Relaxed point defects in YZr3N4 (C2/m)

Each is one defect in a periodic cell, named by the atoms that it adds and removes. Nearby atoms may have rearranged, and its site needn't be the most stable one. Unless it was free, the lattice is the bulk crystal's, which may come from another functional.

One N vacancy (N35Y9Zr27), relaxed in r2SCAN:
71
Lattice="0 -9.8476 0 -6.4543 4.9238 5.6189 -16.3807 14.7714 0.0115" pbc="T T T"
Y -10.917 3.285 0.007
Y -10.917 6.562 0.007
Y -16.375 8.194 0.021
Y -16.375 11.501 0.021
N -1.578 -8.198 0.734
N -1.571 -4.924 0.739
N -1.578 -1.65 0.734
N -12.473 1.631 0.749
N -12.475 4.924 0.74
N -12.473 8.216 0.749
N -7.027 -3.285 0.751
N -7.023 0 0.752
N -7.027 3.285 0.751
Zr -2.987 -6.576 1.419
Zr -2.987 -3.271 1.419
Zr -8.443 -1.639 1.405
Zr -2.966 0 1.427
Zr -8.443 1.639 1.405
Zr -13.874 3.231 1.404
Zr -8.45 4.924 1.432
Zr -13.874 6.617 1.404
Zr -13.926 9.848 1.435
N -4.449 -4.924 2.158
N -4.449 -1.637 2.159
N -9.899 0 2.168
N -4.449 1.637 2.159
N -9.907 3.283 2.165
N -9.907 6.565 2.165
N -15.367 8.207 2.164
N -15.367 11.488 2.164
Zr -5.958 -3.289 2.826
Zr -5.957 0 2.806
Zr -11.421 1.661 2.814
Zr -5.958 3.289 2.826
Zr -11.459 4.924 2.804
Zr -16.922 6.61 2.836
Zr -11.421 8.186 2.814
Zr -16.857 9.848 2.813
Zr -16.922 13.085 2.836
N -7.469 -1.634 3.464
N -7.469 1.634 3.464
N -12.919 3.269 3.472
N -7.46 4.924 3.469
N -12.919 6.579 3.472
N -18.399 8.223 3.477
N -12.922 9.848 3.464
N -18.399 11.472 3.477
N -18.404 14.771 3.478
Zr -8.928 0 4.203
Zr -8.92 3.286 4.212
Zr -14.354 4.924 4.245
Zr -8.92 6.562 4.212
Zr -14.395 8.184 4.193
Zr -19.855 9.848 4.236
Zr -14.395 11.511 4.193
Zr -19.839 13.139 4.209
Zr -19.839 16.404 4.209
N -10.349 1.631 4.875
N -10.349 4.924 4.877
N -15.809 6.576 4.898
N -10.349 8.217 4.875
N -15.792 9.848 4.884
N -21.268 11.49 4.872
N -15.809 13.12 4.898
N -21.286 14.771 4.88
N -21.268 18.053 4.872
Y -11.912 3.282 5.617
Y -17.365 4.924 5.611
Y -6.479 4.924 5.602
Y -11.912 6.565 5.617
Y -11.92 9.848 5.621
